Crystal record: AuPdSb (P213)

AuPdSb was built from AuSnSb (P213; itself a constructed crystal) by replacing Sn by Pd.

Method
Structure relaxed by r2SCAN in our DFT code. Relaxed separately: the hybrid HSE06 (our DFT code), PBEsol (our DFT code) and the machine-learned potential PET-OMat-S.

Computing times, on virtual CPUs of a shared AMD EPYC server
Method | k-points | One run
r2SCAN (our DFT code) | 5×5×5 | 53 s on 1 CPU
PBEsol (our DFT code) | 5×5×5 | 33 s on 1 CPU
r2SCAN+rVV10 (VASP) | 5×5×5 | not given
OFR2 (VASP) | 5×5×5 | not given
sX-LDA (VASP) | 6×6×6 | not given
HSE06 (our DFT code) | 5×5×5 | 67 s on 8 CPUs
PET-OMat-S | n/a | under 1 s on 1 CPU
One run is the wall time to compute the 12-atom cell from scratch, at fixed geometry with those k-points, plus any analysis of its bands, orbitals and charges, which differs between methods. sX-LDA (VASP) takes its exact exchange from every second k-point along each axis.

An atom moved by 1.3 Å as the cell relaxed, so its bonds may not be those that it was built with. HSE06 tends to make a metal's bands too wide and its moments too large, so a GGA is often nearer to measurement. The density of states is a broadened average over interpolated bands, and can be 20% or more from the value at the Fermi level itself.

Structure
data_AuPdSb
_symmetry_space_group_name_H-M 'P213'
_symmetry_Int_Tables_number 198
_cell_length_a 6.299
_cell_length_b 6.299
_cell_length_c 6.299
_cell_angle_alpha 90
_cell_angle_beta 90
_cell_angle_gamma 90
loop_
_atom_site_label
_atom_site_fract_x
_atom_site_fract_y
_atom_site_fract_z
Pd1 0.2724 0.2724 0.2724
Sb1 0.0135 0.9865 0.4865
Au1 0.0207 0.0207 0.0207

Properties
Formation energy (eV/atom): r2SCAN gives −0.177, HSE06 gives −0.257, PBEsol gives −0.180, PET-OMat-S gives −0.204
Volume per atom (Å³): r2SCAN gives 20.83, HSE06 gives 20.68, PBEsol gives 20.39, PET-OMat-S gives 21.41
Density of states within 0.4 eV of E_F (states/eV per atom): r2SCAN gives 0.40, HSE06 gives 0.34, PBEsol gives 0.42
Highest phonon at Γ (cm⁻¹): r2SCAN gives 191, PBEsol gives 193, PET-OMat-S gives 173

It has no band gap in r2SCAN. It has none in sX-LDA or HSE06 either.

Stability
At 0 K, r2SCAN finds no imaginary vibration at the zone centre, though PBEsol finds it unstable against strain.